Relaxed surfaces of Sr2ZnSi3 (Fmmm)

Miller indices refer to the conventional cell with roughly a = 8.4 Å, b = 9.2 Å, c = 14.6 Å. A slab's termination, or an adsorbate's site, needn't be the most stable one. Unless it was free, the lattice is the bulk crystal's, which may come from another functional.

A (111) slab (12 Si, 8 Sr and 4 Zn atoms), relaxed in r2SCAN:
24
Lattice="6.2607 0 0 -2.7167 7.7851 0 0 0 24.895" pbc="T T F"
Si -0.233 2.071 7.841
Si -1.595 6.023 7.827
Sr 3.034 3.249 7.999
Sr 1.689 7.13 8.014
Si 1.253 0.432 8.659
Zn -0.106 4.332 8.669
Zn 2.727 0.947 10.485
Si 1.38 4.848 10.522
Sr -0.422 2.053 11.067
Sr -1.799 5.897 11.078
Si 2.694 3.141 11.517
Si 1.364 7.008 11.496
Si 4.07 3.616 13.399
Si 2.74 7.482 13.378
Sr 2.312 0.785 13.828
Sr 0.972 4.726 13.817
Zn 5.423 1.891 14.41
Si 4.053 5.776 14.373
Si 0.637 2.406 16.236
Zn -0.721 6.291 16.226
Sr 3.745 3.493 16.881
Sr 2.399 7.374 16.896
Si 2.123 0.767 17.054
Si 0.768 4.6 17.068

A (111) slab (12 Si, 8 Sr and 4 Zn atoms), relaxed in r2SCAN:
24
Lattice="6.2607 0 0 -2.7167 7.7851 0 0 0 24.8904" pbc="T T F"
Zn 2.361 0.822 7.823
Si 1.171 4.783 7.797
Sr -0.56 2.027 8.049
Sr -1.903 5.847 8.114
Si 2.614 3.144 8.69
Si 1.315 6.96 8.664
Si 4.059 3.624 10.525
Si 2.688 7.452 10.541
Sr 2.271 0.791 10.991
Sr 0.976 4.706 11.03
Zn 5.412 1.885 11.466
Si 4.096 5.789 11.517
Si 0.51 2.361 13.374
Zn -0.806 6.265 13.425
Sr 3.63 3.443 13.861
Sr 2.335 7.358 13.899
Si 1.918 0.697 14.349
Si 0.548 4.526 14.366
Si 3.292 1.19 16.227
Si 1.992 5.006 16.2
Sr 0.248 2.303 16.777
Sr -1.094 6.123 16.842
Si 3.435 3.367 17.093
Zn 2.245 7.328 17.067

A (012) slab (24 Si, 16 Sr and 8 Zn atoms), relaxed in r2SCAN:
48
Lattice="8.2483 0 0 -4.1241 11.8208 0 0 0 24.8903" pbc="T T F"
Si 2.089 4.794 7.809
Si 6.159 4.794 7.809
Zn 0 10.58 7.819
Si 4.124 10.739 7.815
Sr 4.124 2.364 8.012
Sr -2.084 8.186 8.034
Sr 2.084 8.186 8.034
Sr 0 2.335 8.053
Zn 0 5.622 8.676
Si 4.124 5.625 8.668
Si -2.101 11.597 8.661
Si 2.101 11.597 8.661
Si 2.039 1.259 10.514
Si 6.209 1.259 10.514
Zn 4.124 7.198 10.503
Si 0 7.193 10.551
Sr 0 10.44 11.01
Sr 4.124 10.545 11.025
Sr 2.042 4.581 11.056
Sr 6.206 4.581 11.056
Si 0 1.998 11.512
Zn 4.124 1.971 11.456
Si -2.054 7.901 11.511
Si 2.054 7.901 11.511
Si 4.124 3.432 13.378
Zn 0 3.459 13.434
Si -2.054 9.35 13.379
Si 2.054 9.35 13.379
Sr 2.082 0.849 13.834
Sr 6.166 0.849 13.834
Sr 4.124 6.706 13.865
Sr 0 6.811 13.88
Si 0 10.058 14.339
Si 2.085 4.171 14.376
Si 6.164 4.171 14.376
Zn 4.124 10.053 14.387
Si 2.101 5.654 16.229
Si 6.147 5.654 16.229
Zn 0 11.628 16.215
Si 4.124 11.625 16.222
Sr 4.124 3.095 16.837
Sr 0 3.066 16.878
Sr -2.084 9.065 16.856
Sr 2.084 9.065 16.856
Si 2.035 0.636 17.081
Si 6.213 0.636 17.081
Si 4.124 6.512 17.076
Zn 0 6.671 17.071

A (110) slab (24 Si, 16 Sr and 8 Zn atoms), relaxed in r2SCAN:
48
Lattice="6.2607 0 0 0 14.28 0 0 0 27.8116" pbc="T T F"
Sr 2.967 10.778 7.664
Si 6.055 11.973 7.799
Zn 6.033 9.592 7.99
Sr 4.43 0.062 9.069
Sr 4.416 7.058 9.214
Si 1.159 1.154 9.334
Si 1.252 5.946 9.305
Si 1.38 8.268 9.264
Si 1.273 13.093 9.289
Sr 5.817 3.562 10.63
Zn 2.63 2.339 10.778
Si 2.638 4.792 10.815
Si 2.667 9.481 10.849
Sr 5.796 10.685 10.83
Zn 2.707 11.904 10.774
Si 4.088 1.197 12.326
Si 4.074 5.938 12.324
Sr 0.979 7.151 12.339
Si 4.072 8.311 12.373
Si 4.057 13.104 12.357
Sr 0.905 14.264 12.402
Si 5.453 2.349 13.887
Sr 2.311 3.561 13.892
Zn 5.435 4.758 13.885
Zn 5.432 9.522 13.926
Sr 2.296 10.718 13.92
Si 5.414 11.931 13.924
Sr 3.701 0.016 15.409
Si 0.534 5.969 15.438
Si 0.549 1.176 15.455
Sr 3.627 7.129 15.472
Si 0.532 8.342 15.487
Si 0.519 13.083 15.485
Zn 1.899 2.376 17.038
Sr 5.071 3.595 16.981
Si 1.94 4.799 16.962
Si 1.968 9.488 16.997
Zn 1.976 11.941 17.033
Sr 5.05 10.718 17.181
Si 3.333 1.187 18.523
Si 3.226 6.012 18.547
Si 3.355 8.334 18.506
Si 3.447 13.126 18.478
Sr 0.19 7.222 18.597
Sr 0.176 14.217 18.743
Zn 4.834 4.688 19.821
Si 4.812 2.307 20.013
Sr 1.639 3.502 20.148

A (010) slab (18 Si, 12 Sr and 6 Zn atoms), relaxed in r2SCAN with the first 16 atoms held:
36
Lattice="8.2455 0 0 -4.1199 7.1424 0 0 0 29.4799" pbc="T T F"
Sr 4.123 0 12.41
Sr -2.06 3.571 12.41
Sr 2.063 3.571 12.359
Sr 0 0 12.462
Si 2.06 1.195 14.766
Si 6.194 1.185 14.766
Si 0.006 2.381 14.766
Zn 4.119 2.384 14.766
Zn 0.007 4.759 14.766
Si 4.12 4.761 14.766
Si 2.066 5.947 14.766
Si -2.069 5.958 14.766
Sr 0 0 17.069
Sr 4.123 0 17.121
Sr -2.06 3.571 17.121
Sr 2.063 3.571 17.172
Sr 4.123 0 7.728
Sr -2.06 3.571 7.728
Sr 2.063 3.571 7.81
Si 2.065 1.204 9.997
Zn 6.203 1.18 10
Si 0.011 2.39 9.997
Si 4.114 4.752 9.997
Si 2.061 5.938 9.997
Zn -2.078 5.963 10
Si 4.114 2.387 10.172
Si 0.012 4.756 10.172
Si 4.102 2.393 19.365
Si 0.024 4.749 19.365
Si 2.059 1.199 19.462
Si 0.01 2.383 19.462
Si 4.116 4.759 19.462
Si 2.066 5.943 19.462
Zn 6.177 1.195 19.638
Zn -2.051 5.948 19.638
Sr 2.063 3.571 21.465
